Relaxed surfaces of InVO4 (P2/c)

Miller indices refer to the conventional cell with roughly a = 4.8 Å, b = 5.5 Å, c = 5.0 Å, beta = 92.8°. A slab's termination, or an adsorbate's site, needn't be the most stable one. Unless it was free, the lattice is the bulk crystal's, which may come from another functional.

A (010) slab (4 In, 16 O and 4 V atoms), relaxed in r2SCAN+rVV10:
24
Lattice="4.7289 0 0 -0.1981 4.928 0 0 0 24.6904" pbc="T T F"
O 0.876 0.024 7.215
O 3.754 2.44 7.215
V -0.05 1.232 7.994
In 2.216 3.696 8.291
O 3.468 0.421 8.938
O 1.162 2.043 8.938
O 3.474 2.958 10.187
O 0.957 4.434 10.187
In 2.315 1.232 10.734
V -0.149 3.696 11.291
O 3.701 0.161 11.832
O 0.929 2.303 11.832
O 3.602 2.625 12.858
O 0.83 4.767 12.858
V -0.05 1.232 13.4
In 2.216 3.696 13.957
O 3.573 0.494 14.503
O 1.056 1.97 14.503
O 3.369 2.885 15.752
O 1.063 4.507 15.752
In 2.315 1.232 16.399
V -0.149 3.696 16.696
O 0.776 2.488 17.476
O 3.655 4.904 17.476

A (11-1) slab (8 In, 32 O and 8 V atoms), relaxed in r2SCAN+rVV10:
48
Lattice="6.6943 0 0 -3.2006 6.5951 0 0 0 25.5002" pbc="T T F"
O -0.563 4.69 7.281
O 2.001 4.819 7.325
O 4.466 2.703 7.473
O 2.789 0.566 8.017
O 0.464 2.27 8.087
In 2.499 2.838 8.123
V 0.937 5.808 8.229
V -0.98 3.433 8.304
In 0.812 0.126 8.554
O 5.393 0.231 8.956
O 4.379 4.739 9.209
O 0.489 4.793 9.507
O -1.304 2.9 10.2
O 2.651 2.927 10.214
O 1.074 0.86 10.586
V 4.139 4.178 11.005
In 5.696 1.059 11.089
O 3.63 0.481 11.221
O 2.862 5.381 11.274
V 2.36 1.626 11.48
In 0.837 4.822 11.551
O -1.294 4.959 11.921
O 0.9 2.898 12.27
O 3.713 2.936 12.313
O 2.007 1.105 13.23
O 5.889 1.067 13.187
O 1.001 5.639 13.579
In -1.13 5.775 13.949
V 0.547 2.377 14.02
O 3.539 5.216 14.226
O -0.723 3.522 14.279
In 3.906 2.944 14.411
V 2.262 6.419 14.495
O 1.833 3.143 14.914
O 0.257 1.075 15.286
O 4.211 1.103 15.3
O -0.782 5.805 15.993
O 2.022 5.858 16.291
O 4.209 3.772 16.545
In 2.095 3.876 16.946
V 3.888 0.569 17.196
V -1.231 4.79 17.271
In 0.409 1.165 17.378
O 2.443 1.732 17.413
O 0.118 3.436 17.483
O 5.136 1.299 18.027
O -2.294 5.779 18.175
O 0.27 5.908 18.219

A (111) slab (8 In, 32 O and 8 V atoms), relaxed in r2SCAN+rVV10:
48
Lattice="6.9685 0 0 3.3435 6.5238 0 0 0 26.1362" pbc="T T F"
O 9.4 5.628 7.029
O 2.814 2.06 7.806
O 4.834 3.899 8.094
O 6.035 1.622 8.284
V 4.347 2.352 8.545
V 9.333 6.011 8.547
O 4.268 0.118 8.795
In 7.946 2.286 8.823
O 0.801 0.013 9.023
In 5.915 5.54 8.999
O 8.982 4.366 9.295
O 3.973 2.479 10.247
O 6.488 3.913 10.238
O 1.271 1.949 10.887
O 6.151 0.133 11.008
O 6.057 6.335 11.226
In 2.527 3.838 11.285
V 0.824 0.365 11.54
In 4.365 1.007 11.709
O 4.293 4.916 11.707
V 6.1 4.3 11.853
O 7.859 4.563 12.359
O 5.719 2.725 12.452
O 2.977 2.415 12.945
O 0.648 0.681 13.191
O 4.874 0.37 13.684
O 6.078 5.056 13.777
V 7.837 5.319 14.283
In 6.229 2.088 14.428
O 2.676 4.703 14.43
V 2.801 2.73 14.597
O 7.88 3.284 14.911
In 4.442 5.781 14.852
O 4.443 2.963 15.128
O 2.354 1.146 15.249
O 6.621 0.616 15.889
O 7.45 5.706 15.899
O 4.955 5.253 16.841
O 2.824 3.082 17.113
In 8.022 4.079 17.137
In 2.648 0.809 17.313
O 6.326 2.977 17.341
V 6.247 0.744 17.591
V 4.604 3.608 17.589
O 4.558 1.473 17.852
O 9.103 5.72 18.042
O 0.811 1.036 18.33
O 4.537 3.991 19.108
